Relaxed structures: MgSnC2O6

One point defect at a time was put into MgSnC2O6: C vacancy; O vacancy; Sn vacancy. The perfect cell has 40 atoms. Its lattice was held, and the atoms relaxed.

MgSnC2O6 (R-3), relaxed in HSE06:
{"group": "R-3", "cell": {"a": 4.895, "c": 16.677}, "sites": [["C", "6c", 0, 0, 0.261], ["Mg", "3a", 0, 0, 0], ["O", "18f", 0.0499, 0.6147, 0.4071], ["Sn", "3b", 0, 0, 0.5]]}

A neutral C vacancy in MgSnC2O6 (R-3), 40-atom cell, relaxed in HSE06:
{"group": "R3", "cell": {"a": 9.791, "c": 16.677}, "sites": [["C", "3a", 0, 0, 0.7437], ["C", "9b", 0.0028, 0.507, 0.7373], ["C", "9b", 0.1663, 0.3403, 0.5928], ["Mg", "3a", 0, 0, 0.992], ["Mg", "9b", 0.1647, 0.3463, 0.3392], ["O", "9b", 0.0068, 0.632, 0.2561], ["O", "9b", 0.033, 0.8466, 0.077], ["O", "9b", 0.035, 0.2099, 0.5952], ["O", "9b", 0.0485, 0.3417, 0.0708], ["O", "9b", 0.0691, 0.1929, 0.2343], ["O", "9b", 0.1393, 0.6915, 0.0666], ["O", "9b", 0.1398, 0.1203, 0.7432], ["O", "9b", 0.1742, 0.4723, 0.5943], ["Sn", "3a", 0, 0, 0.5099], ["Sn", "9b", 0.1824, 0.7555, 0.8577]]}

A neutral C vacancy in MgSnC2O6 (R-3), 40-atom cell, relaxed in PBEsol:
{"group": "R3", "cell": {"a": 9.805, "c": 16.388}, "sites": [["C", "3a", 0, 0, 0.7464], ["C", "9b", 0.0061, 0.5056, 0.7391], ["C", "9b", 0.1621, 0.3409, 0.5917], ["Mg", "3a", 0, 0, 0.9892], ["Mg", "9b", 0.1723, 0.3473, 0.3373], ["O", "9b", 0.0004, 0.6248, 0.2579], ["O", "9b", 0.0319, 0.2087, 0.5946], ["O", "9b", 0.0338, 0.8497, 0.0746], ["O", "9b", 0.0425, 0.339, 0.075], ["O", "9b", 0.0788, 0.1934, 0.2353], ["O", "9b", 0.1387, 0.1241, 0.746], ["O", "9b", 0.1428, 0.6953, 0.0695], ["O", "9b", 0.1656, 0.473, 0.5903], ["Sn", "3a", 0, 0, 0.5017], ["Sn", "9b", 0.1918, 0.7712, 0.8563]]}

A neutral C vacancy in MgSnC2O6 (R-3), 40-atom cell, relaxed in r2SCAN:
{"group": "R3", "cell": {"a": 9.807, "c": 16.435}, "sites": [["C", "3a", 0, 0, 0.7459], ["C", "9b", 0.0048, 0.5059, 0.7377], ["C", "9b", 0.1638, 0.34, 0.5922], ["Mg", "3a", 0, 0, 0.9904], ["Mg", "9b", 0.1683, 0.3458, 0.3384], ["O", "9b", 0.0052, 0.629, 0.2566], ["O", "9b", 0.0327, 0.2088, 0.5954], ["O", "9b", 0.034, 0.8497, 0.0752], ["O", "9b", 0.0451, 0.3406, 0.0731], ["O", "9b", 0.0739, 0.1927, 0.235], ["O", "9b", 0.1394, 0.1221, 0.7455], ["O", "9b", 0.1405, 0.6941, 0.0673], ["O", "9b", 0.17, 0.4722, 0.592], ["Sn", "3a", 0, 0, 0.5081], ["Sn", "9b", 0.1872, 0.7636, 0.8567]]}

A neutral O vacancy in MgSnC2O6 (R-3), 40-atom cell, relaxed in HSE06:
39
Lattice="4.8954 2.8263 -5.5589 0 -5.6527 -5.5589 -4.8954 2.8263 -5.5589" pbc="T T T"
Sn -0.084 2.78 -13.771
O -0.871 0.956 -12.445
C 0.036 0.033 -12.29
O 1.267 0.371 -12.305
O -0.338 -1.165 -12.176
Mg 0.079 -2.821 -11.062
Mg 0.025 5.483 -11.053
O 3.32 -2.175 -10.23
O -3.639 -1.814 -9.975
C 2.489 -1.272 -9.963
O -2.051 -0.272 -10.02
C -2.425 -1.482 -9.925
O 0.778 1.756 -9.858
O -1.332 2.426 -9.899
C -0.095 2.724 -9.916
O 0.315 3.91 -9.941
O 1.234 -1.559 -9.835
O -1.5 -2.377 -9.706
O 2.852 -0.061 -9.75
Sn 0.061 0.035 -8.554
Sn -2.49 4.207 -8.274
Sn -2.042 -4.031 -8.189
C -0.212 -2.898 -7.005
O 1.077 -2.872 -6.923
O 2.091 0.1 -6.924
O 3.733 1.591 -6.868
O -3.346 2.512 -6.932
C 2.457 1.323 -6.783
O -2.933 0.354 -6.674
C -2.48 1.538 -6.747
O -1.251 1.801 -6.694
O -0.842 -1.867 -6.647
O 1.63 2.248 -6.642
Mg 2.338 -1.508 -5.641
Mg -2.426 -1.283 -5.502
O 0.809 -0.966 -4.412
O -1.231 -0.108 -4.31
C 0.035 0.023 -4.315
O 0.509 1.224 -4.134

A neutral O vacancy in MgSnC2O6 (R-3), 40-atom cell, relaxed in PBEsol:
39
Lattice="4.9023 2.8303 -5.4627 0 -5.6607 -5.4627 -4.9023 2.8303 -5.4627" pbc="T T T"
O -0.883 0.965 -12.238
C 0.006 0.02 -12.102
O 1.258 0.318 -12.098
O -0.395 -1.193 -12.036
Mg 0.06 -2.823 -10.886
Mg 0.033 5.529 -10.873
O 3.308 -2.287 -9.91
C 2.482 -1.328 -9.755
O -2.051 -0.24 -9.798
O -3.698 -1.742 -9.744
O 1.213 -1.571 -9.669
C -2.449 -1.459 -9.743
O 0.779 1.763 -9.672
O -1.332 2.492 -9.708
C -0.068 2.755 -9.721
O 0.364 3.95 -9.723
O -1.558 -2.401 -9.614
O 2.897 -0.11 -9.616
Sn 0.01 0.025 -8.281
Sn 4.88 -0.032 -8.188
Sn -2.402 4.226 -8.173
Sn -2.104 -4.09 -8.02
C -0.181 -2.934 -6.813
O 1.106 -2.832 -6.762
O 2.047 0.169 -6.776
O -3.298 2.504 -6.758
C 2.464 1.393 -6.684
O 3.747 1.63 -6.748
O -1.196 1.74 -6.656
O -0.863 -1.873 -6.592
O -2.913 0.311 -6.594
C -2.453 1.504 -6.648
O 1.648 2.362 -6.604
Mg 2.368 -1.474 -5.543
Mg -2.455 -1.324 -5.408
O 0.799 -1.001 -4.305
O -1.255 -0.132 -4.214
C 0.022 0.015 -4.25
O 0.512 1.217 -4.153

A neutral O vacancy in MgSnC2O6 (R-3), 40-atom cell, relaxed in r2SCAN:
39
Lattice="4.9034 2.831 -5.4782 0 -5.662 -5.4782 -4.9034 2.831 -5.4782" pbc="T T T"
Sn -0.061 2.775 -13.61
O -0.887 0.964 -12.27
C 0.034 0.047 -12.107
O 1.266 0.4 -12.116
O -0.327 -1.161 -11.994
Mg 0.092 -2.818 -10.895
Mg 0.02 5.501 -10.94
O 3.346 -2.138 -10.115
O -2.072 -0.282 -9.873
O -3.638 -1.86 -9.833
C -2.426 -1.503 -9.781
C 2.502 -1.253 -9.811
C -0.109 2.729 -9.763
O 0.291 3.923 -9.811
O 1.248 -1.56 -9.676
O 0.778 1.766 -9.684
O -1.352 2.418 -9.738
O -1.483 -2.389 -9.556
O 2.855 -0.036 -9.565
Sn 0.052 0.027 -8.387
Sn -2.466 4.222 -8.175
Sn -2.075 -4.045 -8.064
C -0.21 -2.941 -6.871
O -3.35 2.518 -6.882
O 1.086 -2.885 -6.805
O 2.051 0.09 -6.818
O 3.734 1.557 -6.793
C 2.447 1.313 -6.699
C -2.469 1.55 -6.668
O -2.912 0.361 -6.57
O -1.238 1.832 -6.616
O 1.636 2.261 -6.568
O -0.857 -1.908 -6.528
Mg 2.335 -1.524 -5.563
Mg -2.436 -1.275 -5.403
O 0.796 -0.981 -4.344
C 0.04 0.029 -4.251
O -1.237 -0.081 -4.231
O 0.54 1.227 -4.093

A neutral Sn vacancy in MgSnC2O6 (R-3), 40-atom cell, relaxed in HSE06:
39
Lattice="4.8954 2.8263 -5.5589 0 -5.6527 -5.5589 -4.8954 2.8263 -5.5589" pbc="T T T"
O 1.315 0.199 -12.307
C 0.027 0.013 -12.198
O -0.731 1.056 -12.231
O -0.439 -1.139 -12.08
Mg 2.444 1.414 -11.12
O 3.096 -2.26 -10.044
O -1.374 2.588 -9.957
O -1.563 -2.473 -9.86
O -3.569 -1.547 -9.889
O 0.454 3.843 -9.898
C -2.308 -1.455 -9.789
C 2.414 -1.249 -9.822
O 2.906 -0.064 -9.835
C -0.161 2.731 -9.787
O 1.112 -1.358 -9.553
O -1.772 -0.274 -9.554
O 0.614 1.658 -9.498
Sn -0.004 0.001 -8.341
Sn 4.892 0.001 -8.341
Sn 2.444 4.241 -8.341
O -0.621 -1.656 -7.183
O 1.765 0.276 -7.128
O -1.119 1.36 -7.129
C 0.153 -2.729 -6.894
C -2.421 1.251 -6.859
C 2.301 1.458 -6.893
O -0.461 -3.841 -6.783
O -2.914 0.066 -6.846
O 3.561 1.549 -6.792
O 1.555 2.475 -6.822
O 1.367 -2.586 -6.725
O -3.103 2.262 -6.637
Mg 2.444 -1.412 -5.561
Mg -0.004 2.827 -5.561
Mg 4.892 2.827 -5.561
O 0.432 1.141 -4.602
O 0.723 -1.054 -4.45
C -0.034 -0.011 -4.483
O -1.322 -0.197 -4.375

A neutral Sn vacancy in MgSnC2O6 (R-3), 40-atom cell, relaxed in PBEsol:
39
Lattice="4.9023 2.8303 -5.4627 0 -5.6607 -5.4627 -4.9023 2.8303 -5.4627" pbc="T T T"
O 1.322 0.203 -12.122
C 0.024 0.012 -12.013
O -0.738 1.065 -12.038
O -0.45 -1.148 -11.906
Mg 2.447 1.416 -10.928
O 3.107 -2.295 -9.865
O -1.367 2.598 -9.765
O -1.574 -2.468 -9.68
O -3.601 -1.543 -9.729
C 2.418 -1.276 -9.654
O 0.475 3.866 -9.738
C -2.331 -1.445 -9.63
O 2.905 -0.079 -9.649
C -0.141 2.743 -9.625
O 1.099 -1.398 -9.412
O -1.8 -0.245 -9.419
O 0.658 1.666 -9.364
Sn -0.004 0.001 -8.196
Sn 4.899 0.001 -8.196
Sn 2.447 4.247 -8.196
O -0.665 -1.664 -7.029
O 1.792 0.247 -6.974
O -1.106 1.4 -6.981
C 0.134 -2.741 -6.767
C 2.323 1.447 -6.763
O -0.483 -3.864 -6.654
O -2.912 0.081 -6.744
C -2.425 1.278 -6.739
O 3.594 1.545 -6.664
O 1.566 2.47 -6.713
O 1.359 -2.596 -6.628
O -3.114 2.297 -6.528
Mg 2.447 -1.414 -5.465
Mg -0.004 2.831 -5.465
Mg 4.899 2.831 -5.465
O 0.442 1.15 -4.487
O 0.731 -1.063 -4.355
C -0.031 -0.01 -4.38
O -1.329 -0.201 -4.27

A neutral Sn vacancy in MgSnC2O6 (R-3), 40-atom cell, relaxed in r2SCAN:
39
Lattice="4.9034 2.831 -5.4782 0 -5.662 -5.4782 -4.9034 2.831 -5.4782" pbc="T T T"
O 1.317 0.211 -12.148
O -0.743 1.055 -12.063
C 0.023 0.011 -12.044
O -0.437 -1.151 -11.948
Mg 2.448 1.417 -10.959
O 3.106 -2.285 -9.886
O -3.589 -1.547 -9.761
O -1.372 2.594 -9.791
O 0.464 3.859 -9.771
O -1.569 -2.466 -9.718
C -2.324 -1.448 -9.662
C 2.416 -1.271 -9.681
O 2.902 -0.077 -9.687
C -0.151 2.741 -9.652
O 1.099 -1.385 -9.434
O -1.79 -0.253 -9.442
O 0.642 1.661 -9.385
Sn -0.004 0.001 -8.22
Sn 4.9 0.001 -8.22
Sn 2.448 4.248 -8.22
O -0.65 -1.659 -7.054
O 1.783 0.255 -6.997
O -1.107 1.387 -7.005
C 0.143 -2.739 -6.787
O -2.91 0.08 -6.752
C -2.424 1.273 -6.758
C 2.316 1.451 -6.777
O -0.472 -3.856 -6.668
O 3.582 1.549 -6.678
O 1.561 2.468 -6.721
O 1.364 -2.592 -6.648
O -3.113 2.287 -6.553
Mg 2.448 -1.414 -5.481
Mg -0.004 2.832 -5.481
Mg 4.9 2.832 -5.481
O 0.429 1.154 -4.492
O 0.736 -1.053 -4.376
C -0.031 -0.009 -4.395
O -1.324 -0.209 -4.291
